Relaxed structures: I-42d ZnSnP2(110) on P-4m2 InGaP2(100) [zincblende (110)]

1 cell of ZnSnP2(110) on 2 of InGaP2(100), with [1-1-1] along [011]; the film is strained by +1.2% and +0.1% in the plane and −0.4% along its normal. The learned potential PET-MAD placed the film on the substrate, for up to three pairs of terminations. DFT then relaxed up to 6 Å on each side of the interface, with the rest of the substrate held and the rest of the film rigid, and the same atoms of each slab alone.

The interface (12 Ga, 12 In, 48 P, 12 Sn and 12 Zn atoms), relaxed in r2SCAN+rVV10:
96
Lattice="3.9847 5.7092 0 -3.9847 5.7092 0 0 0 60.48" pbc="T T F"
P -1.998 3.951 7.242
P 1.987 3.951 7.242
In -0.006 5.305 7.809
In -0.006 11.014 7.809
P 0.001 1.534 9.382
P 0.001 7.243 9.382
Ga -1.99 8.554 9.352
Ga 1.994 8.554 9.352
P -1.993 4.134 11.382
P 1.992 4.134 11.382
In 0.001 5.697 11.414
In 0.001 11.406 11.414
P 0 1.548 13.383
Ga -1.992 2.855 13.383
Ga 1.992 2.855 13.383
P 0 7.257 13.383
In 0 0 15.375
P -1.992 4.161 15.375
P 1.992 4.161 15.375
In 0 5.709 15.375
P 0 1.548 17.367
Ga -1.992 2.855 17.367
Ga 1.992 2.855 17.367
P 0 7.257 17.367
In 0 0 19.36
P -1.992 4.161 19.36
P 1.992 4.161 19.36
In 0 5.709 19.36
P 0 1.548 21.352
Ga -1.992 2.855 21.352
Ga 1.992 2.855 21.352
P 0 7.257 21.352
In 0 0 23.344
P -1.992 4.161 23.344
P 1.992 4.161 23.344
In 0 5.709 23.344
P -0.003 1.541 25.344
Ga -1.988 2.852 25.326
Ga 1.985 2.85 25.323
P -0.001 7.262 25.337
P -2.009 4.155 27.305
P 1.997 4.161 27.3
In -0.009 5.696 27.319
In -0.002 0.023 27.371
Ga 1.928 2.841 29.262
Ga -1.944 2.883 29.307
P -0.004 7.283 29.319
P -0.016 1.506 29.406
P 2.076 4.317 31.146
P -2.102 4.244 31.231
Zn -3.938 5.727 31.219
Sn -0.063 5.687 31.268
P -0.112 1.415 33.124
Sn -2.01 8.533 33.205
Zn 1.979 8.579 33.156
P 0.081 7.135 33.312
P -1.926 4.269 35.083
Zn -0.027 5.693 35.191
Sn 3.97 5.696 35.185
P 1.884 4.277 35.256
P -0.112 7.129 37.071
P 0.066 1.421 37.243
Zn 1.969 2.847 37.158
Sn 1.969 8.551 37.157
P 2.057 4.278 39.054
Sn -0.024 5.696 39.139
Zn 3.963 5.7 39.14
P -2.104 4.274 39.226
P -0.112 1.42 41.036
Sn 1.969 2.841 41.122
Zn 1.969 8.556 41.123
P 0.066 7.131 41.208
P -1.928 4.278 43.019
Zn -0.022 5.7 43.104
Sn 3.961 5.696 43.103
P 1.881 4.274 43.19
P -0.112 7.129 45
Zn 1.969 2.847 45.087
Sn 1.969 8.551 45.086
P 0.066 1.421 45.172
P 2.057 4.278 46.983
Sn -0.024 5.696 47.068
Zn 3.963 5.7 47.069
P -2.104 4.274 47.155
P -0.11 1.403 48.958
Sn 1.962 2.84 49.042
Zn 1.974 8.544 49.033
P 0.058 7.116 49.157
P -1.896 4.3 50.939
Sn -0.013 11.38 51.047
P 1.866 4.287 51.11
Zn -0.017 5.765 51.162
Zn -1.96 8.192 52.592
Sn 1.884 8.176 52.607
P 0.031 1.314 53.177
P -0.105 6.967 53.238

The strained slab of I-42d ZnSnP2(110) alone (24 P, 12 Sn and 12 Zn atoms), relaxed in r2SCAN+rVV10:
48
Lattice="3.9847 5.7092 0 -3.9847 5.7092 0 0 0 35.84" pbc="T T F"
P -2.107 4.101 6.79
P 2.032 4.161 6.856
Sn -0.111 5.301 7.44
Zn 0.029 11.024 7.465
P -0.125 1.422 8.919
Zn -1.994 2.911 8.879
Sn -2.009 8.524 8.98
P 0.106 7.16 9.088
P -1.932 4.264 10.875
Zn -0.015 5.688 11
Sn 3.953 5.692 10.994
P 1.881 4.254 11.069
P -0.112 7.129 12.878
Zn 1.969 2.847 12.965
Sn 1.969 8.551 12.964
P 0.066 1.421 13.05
P 2.057 4.278 14.861
Sn -0.024 5.696 14.946
Zn 3.963 5.7 14.947
P -2.104 4.274 15.033
P -0.112 1.42 16.843
Sn 1.969 2.841 16.929
Zn 1.969 8.556 16.93
P 0.066 7.131 17.015
P -1.928 4.278 18.826
Zn -0.022 5.7 18.912
Sn 3.961 5.696 18.91
P 1.881 4.274 18.997
P -0.112 7.129 20.807
Zn 1.969 2.847 20.894
Sn 1.969 8.551 20.893
P 0.066 1.421 20.979
P 2.057 4.278 22.79
Sn -0.024 5.696 22.875
Zn 3.963 5.7 22.876
P -2.104 4.274 22.962
P -0.11 1.403 24.765
Sn 1.962 2.84 24.849
Zn 1.974 8.544 24.84
P 0.058 7.116 24.964
P -1.896 4.3 26.746
P 1.866 4.287 26.917
Sn -0.013 11.38 26.855
Zn -0.017 5.765 26.969
Zn -1.96 8.192 28.399
Sn 1.884 8.176 28.414
P 0.031 1.314 28.984
P -0.105 6.967 29.045

The interface (12 Ga, 12 In, 48 P, 12 Sn and 12 Zn atoms), relaxed in r2SCAN+rVV10:
96
Lattice="3.9847 5.7092 0 -3.9847 5.7092 0 0 0 60.48" pbc="T T F"
P -0.005 1.449 7.128
P -0.005 7.159 7.128
Ga -1.996 8.206 7.822
Ga 1.989 8.206 7.822
In 0.002 0.016 9.265
In 0.002 5.725 9.265
P -1.992 4.179 9.439
P 1.992 4.179 9.439
P 0.002 1.523 11.348
P 0.002 7.232 11.348
Ga -1.99 8.547 11.413
Ga 1.995 8.547 11.413
In 0 0 13.371
P -1.992 4.161 13.371
P 1.992 4.161 13.371
In 0 5.709 13.371
P 0 1.548 15.364
Ga -1.992 2.855 15.364
Ga 1.992 2.855 15.364
P 0 7.257 15.364
In 0 0 17.356
P -1.992 4.161 17.356
P 1.992 4.161 17.356
In 0 5.709 17.356
P 0 1.548 19.348
Ga -1.992 2.855 19.348
Ga 1.992 2.855 19.348
P 0 7.257 19.348
In 0 0 21.341
P -1.992 4.161 21.341
P 1.992 4.161 21.341
In 0 5.709 21.341
P 0 1.548 23.333
Ga -1.992 2.855 23.333
Ga 1.992 2.855 23.333
P 0 7.257 23.333
In 0.001 0.005 25.332
P -1.994 4.16 25.312
P 1.988 4.166 25.309
In -0.006 5.713 25.329
P -0.01 1.55 27.328
Ga -1.991 2.878 27.31
P 0.004 7.267 27.322
Ga -1.999 8.541 27.266
P 1.998 4.197 29.219
P -2.008 4.123 29.304
In -3.936 5.724 29.339
In -0.056 5.684 29.29
Sn 1.934 2.82 31.341
Zn -1.936 2.866 31.295
P 0.093 7.19 31.35
P -0.102 1.403 31.439
P -2.092 4.275 33.213
Zn -3.979 5.715 33.318
P 2.085 4.285 33.388
Sn -0.01 5.676 33.36
P 0.082 1.421 35.214
Zn 1.98 2.85 35.287
Sn 1.988 8.552 35.287
P -0.099 7.14 35.394
P 1.894 4.273 37.186
Zn -0.009 5.7 37.273
Sn -0.009 11.404 37.272
P -1.913 4.274 37.358
P 0.078 7.131 39.169
P -0.098 1.418 39.34
Sn 1.982 2.84 39.254
Zn 1.984 8.553 39.255
P -2.091 4.273 41.15
Sn -0.009 5.694 41.236
Zn 3.975 5.7 41.237
P 2.072 4.274 41.322
P 0.078 1.421 43.133
Zn 1.984 2.843 43.219
Sn 1.982 8.549 43.218
P -0.098 7.127 43.305
P 1.894 4.273 45.115
Zn -0.009 5.7 45.201
Sn -0.009 11.404 45.2
P -1.913 4.274 45.286
P 0.078 7.131 47.098
Sn 1.982 2.84 47.182
Zn 1.984 8.553 47.183
P -0.098 1.418 47.269
P -2.089 4.256 49.072
Zn -0.005 11.397 49.147
Sn -0.017 5.693 49.156
P 2.064 4.26 49.271
P 0.11 1.444 51.053
P -0.113 7.139 51.225
Sn 1.993 8.524 51.162
Zn 1.988 2.909 51.276
Zn 0.046 5.336 52.707
Sn -0.094 11.029 52.722
P -1.948 4.167 53.291
P 1.901 4.111 53.352
